Relaxed surfaces of CuPt3O4 (Cmmm)

Miller indices refer to the conventional cell with roughly a = 6.0 Å, b = 6.2 Å, c = 5.3 Å. A slab's termination, or an adsorbate's site, needn't be the most stable one. Unless it was free, the lattice is the bulk crystal's, which may come from another functional.

A (201) slab (4 Cu, 16 O and 12 Pt atoms), relaxed in r2SCAN+rVV10:
32
Lattice="6.149 0 0 3.0745 6.0991 0 0 0 23.3812" pbc="T T F"
O 3.075 4.756 7.197
O 6.149 4.696 7.284
Pt 3.075 2.866 7.736
Cu 6.149 2.901 7.752
Pt 4.613 5.83 7.905
Pt 7.685 5.83 7.905
O 6.149 1.029 8.383
O 3.075 0.946 8.484
O 6.149 3.345 9.799
O 3.075 3.302 9.851
Cu 3.075 1.421 10.369
Pt 6.149 1.444 10.373
Pt 4.608 4.476 10.453
Pt 7.69 4.476 10.453
O 6.149 5.677 11.042
O 3.075 5.651 11.087
O 3.075 1.913 12.295
O 6.149 1.887 12.339
Pt 4.608 3.088 12.928
Pt 7.69 3.088 12.928
Pt 3.075 0.021 13.008
Cu 6.149 0.044 13.012
O 3.075 4.262 13.53
O 6.149 4.219 13.583
O 6.149 0.519 14.898
O 3.075 0.436 14.998
Pt 1.536 1.734 15.476
Pt 4.613 1.734 15.476
Pt 3.075 4.698 15.645
Cu 6.149 4.663 15.629
O 6.149 2.868 16.098
O 3.075 2.808 16.184

A (021) slab (4 Cu, 16 O and 12 Pt atoms, net moment 0.4 μB), relaxed in r2SCAN+rVV10:
32
Lattice="5.978 0 0 -2.989 6.1415 0 0 0 23.5351" pbc="T T F"
O -1.53 5.031 7.181
O 1.53 5.031 7.181
Pt -1.516 3.153 7.713
Pt 1.516 3.153 7.713
Pt 0 6.11 7.853
Cu 2.989 6.085 7.856
O 1.45 1.185 8.423
O 4.529 1.185 8.423
O -1.449 3.459 9.855
O 1.449 3.459 9.855
Pt 1.487 1.539 10.421
Pt 4.491 1.539 10.421
Cu 0 4.605 10.483
Pt 2.989 4.588 10.478
O -1.465 5.761 11.1
O 1.465 5.761 11.1
O 1.524 1.905 12.435
O 4.454 1.905 12.435
Pt 0 3.077 13.057
Cu 2.989 3.061 13.052
Pt -1.502 6.127 13.114
Pt 1.502 6.127 13.114
O -1.54 4.207 13.68
O 1.54 4.207 13.68
O 1.45 0.339 15.112
O 4.529 0.339 15.112
Cu 0 1.581 15.679
Pt 2.989 1.556 15.682
Pt -1.473 4.513 15.822
Pt 1.473 4.513 15.822
O 1.459 2.634 16.354
O 4.519 2.634 16.354

A (101) slab (6 Cu, 24 O and 18 Pt atoms, net moment 0.3 μB), relaxed in r2SCAN+rVV10:
48
Lattice="6.149 0 0 0 8.0001 0 0 0 26.1382" pbc="T T F"
Pt 4.644 0.31 7.947
O 2.749 0.383 8.074
Pt 0.26 2.193 8.089
Cu 2.799 2.263 8.058
O 3.035 4.099 8.138
O 6.135 4.146 8.121
O 0.379 0.179 8.156
Pt 1.513 4.925 9.146
Pt 4.585 4.929 9.125
Cu 0.212 7.915 10.046
O 3.036 5.901 10.084
O 6.129 5.921 10.055
Pt 2.967 7.966 10.071
O 3.048 1.947 10.227
O 0.024 1.879 10.29
Pt 1.533 2.813 11.199
Pt 4.614 2.789 11.171
Cu 3.07 5.73 12.02
O 0.013 7.761 12.044
O 3.087 3.765 12.087
Pt 6.141 5.739 12.054
O 3.084 7.709 12.096
O 6.133 3.727 12.152
Pt 1.547 0.648 13.081
Pt 4.622 0.652 13.057
O 0.009 1.591 14.042
O 3.058 5.573 13.986
O 3.087 1.538 14.094
Pt 3.066 3.56 14.084
Cu 6.144 3.569 14.118
O 0.012 5.535 14.051
Pt 4.608 6.486 14.939
Pt 1.539 6.511 14.967
O 3.099 7.421 15.848
O 6.123 7.353 15.911
Pt 6.042 1.334 16.067
Cu 3.287 1.385 16.092
O 3.054 3.378 16.084
O 6.11 3.399 16.054
Pt 1.51 4.371 17.014
Pt 4.587 4.374 16.992
O 3.453 1.121 17.982
O 3.06 5.153 18.017
O 6.109 5.201 18
Pt 3.334 7.107 18.049
O 5.824 0.916 18.065
Cu 5.873 7.037 18.08
Pt 1.569 0.989 18.191

A (100) slab (4 Cu, 16 O and 12 Pt atoms, net moment 1 μB), relaxed in r2SCAN+rVV10 with the first 16 atoms held:
32
Lattice="5.3165 0 0 0 6.149 0 0 0 24.7055" pbc="T T F"
O 1.329 0 10.147
O 3.988 0 10.147
Pt 2.658 1.537 10.123
O 1.329 3.075 10.099
O 3.988 3.075 10.099
Pt 2.658 4.612 10.123
Cu 0 0 11.617
Pt 0 3.075 11.617
O 1.329 0 13.088
O 3.988 0 13.088
Pt 2.658 1.537 13.112
O 1.329 3.075 13.136
O 3.988 3.075 13.136
Pt 2.658 4.612 13.112
Pt 0 0 14.607
Cu 0 3.075 14.607
O 1.396 0 7.23
O 3.92 0 7.23
O 1.393 3.075 7.27
O 3.923 3.075 7.27
Pt 2.658 1.544 7.378
Pt 2.658 4.605 7.385
Pt 0 0 8.601
Cu 0 3.073 8.551
Pt 2.635 4.59 15.917
Pt 2.628 1.52 15.995
O 3.937 3.046 16.006
O 1.338 3.058 15.957
O 1.335 6.127 16.095
O 3.958 6.132 16.08
Cu 0.19 5.191 17.367
Pt 4.241 3.239 17.907
